Relaxed structures: R-3 ZnGeO3(0001) on P63/mmc BN(0001)

1 cell of ZnGeO3(0001) on 4 of BN(0001), with [2-1-10] along [11-20]; the film is strained by +0.8% and +0.8% in the plane and −0.5% along its normal. The learned potential PET-MAD placed the film on the substrate, for up to three pairs of terminations. DFT then relaxed up to 6 Å on each side of the interface, with the rest of the substrate held and the rest of the film rigid, and the same atoms of each slab alone.

The interface (24 B, 8 Ge, 24 N, 24 O and 8 Zn atoms), relaxed in r2SCAN+rVV10:
88
Lattice="5.0046 0 0 -2.5023 4.3341 0 0 0 50.4" pbc="T T F"
N 1.268 0.723 7.383
N 3.77 0.723 7.383
B 0.017 1.445 7.384
B 2.519 1.445 7.384
N 0.016 2.89 7.383
N 2.519 2.89 7.383
B -1.234 3.612 7.384
B 1.268 3.612 7.384
B 1.242 0.713 10.706
B 3.744 0.713 10.706
N -0.01 1.436 10.706
N 2.493 1.436 10.706
B -0.01 2.88 10.706
B 2.493 2.88 10.706
N -1.261 3.603 10.706
N 1.241 3.603 10.706
N 1.251 0.722 14.075
N 3.753 0.722 14.075
B 0 1.445 14.075
B 2.502 1.445 14.075
N 0 2.889 14.075
N 2.502 2.889 14.075
B -1.251 3.612 14.075
B 1.251 3.612 14.075
B 1.251 0.722 17.311
B 3.753 0.722 17.311
N 0 1.445 17.311
N 2.502 1.445 17.311
B 0 2.889 17.311
B 2.502 2.889 17.311
N -1.251 3.612 17.311
N 1.251 3.612 17.311
N 1.256 0.74 20.629
N 3.758 0.74 20.629
B 0.005 1.462 20.629
B 2.507 1.462 20.626
N 0.005 2.906 20.626
N 2.508 2.906 20.629
B -1.246 3.629 20.629
B 1.256 3.629 20.629
B 1.243 0.753 23.937
B 3.765 0.756 23.937
N 0.003 1.482 23.891
B 0.001 2.927 23.916
B 2.502 2.938 23.936
N -1.252 3.647 23.891
N 1.251 3.651 23.891
N 2.503 1.482 24.042
Zn 2.502 1.488 26.558
O -0.642 1.512 26.93
O 1.552 3.087 26.93
O -0.91 4.199 26.93
Ge 0 0.043 27.886
Ge 0 2.933 28.039
O 0.662 1.441 29.026
O -1.622 3.106 29.027
O 0.961 4.251 29.026
Zn 2.502 1.488 29.804
Zn 0.001 0.043 30.76
O 1.848 0.11 31.508
O 4.026 1.61 31.507
O 1.635 2.744 31.506
Ge 0.001 2.933 32.411
Ge 2.503 1.488 32.707
O 0.868 1.677 33.613
O -1.522 2.81 33.611
O 0.657 4.312 33.612
Zn 0.002 0.044 34.371
Zn 0.001 2.932 35.323
O 1.524 0.165 36.082
O 4.138 1.3 36.081
O 1.848 2.999 36.083
Ge 2.503 1.488 36.986
Ge 0.001 0.043 37.282
O 3.371 0.232 38.188
O 0.98 1.366 38.186
O 3.159 2.867 38.187
Zn 0.002 2.934 38.954
Zn 2.507 1.488 39.87
O -0.665 1.537 40.676
O 1.549 3.05 40.676
O -0.87 4.213 40.678
Ge 0.004 0.043 41.666
Ge 0.005 2.932 41.825
O 0.64 1.461 42.775
O -1.587 3.117 42.776
O 0.96 4.217 42.774
Zn 2.507 1.488 43.033

The strained slab of R-3 ZnGeO3(0001) alone (8 Ge, 24 O and 8 Zn atoms), relaxed in r2SCAN+rVV10:
40
Lattice="5.0046 0 0 -2.5023 4.3341 0 0 0 30.24" pbc="T T F"
Zn 2.503 1.489 6.933
O -0.636 1.514 7.192
O 1.546 3.092 7.192
O -0.912 4.194 7.193
Ge -0.001 0.043 8.142
Ge -0.001 2.933 8.301
O 0.67 1.441 9.291
O -1.629 3.098 9.29
O 0.958 4.26 9.291
Zn 2.502 1.488 10.094
Zn 0 0.044 11.011
O 1.847 0.111 11.782
O 4.025 1.611 11.781
O 1.634 2.745 11.78
Ge 0 2.934 12.684
Ge 2.503 1.489 12.981
O 0.867 1.678 13.887
O -1.523 2.811 13.885
O 0.656 4.313 13.886
Zn 0.001 0.045 14.645
Zn 0.001 2.933 15.596
O 1.523 0.166 16.355
O 4.137 1.301 16.354
O 1.847 3 16.356
Ge 2.502 1.489 17.259
Ge 0 0.044 17.556
O 3.37 0.233 18.462
O 0.98 1.367 18.46
O 3.158 2.869 18.46
Zn 0.001 2.935 19.228
Zn 2.507 1.49 20.144
O -0.666 1.538 20.95
O 1.548 3.051 20.95
O -0.871 4.214 20.951
Ge 0.003 0.044 21.94
Ge 0.004 2.933 22.099
O 0.639 1.462 23.048
O -1.587 3.118 23.049
O 0.959 4.218 23.047
Zn 2.506 1.489 23.307
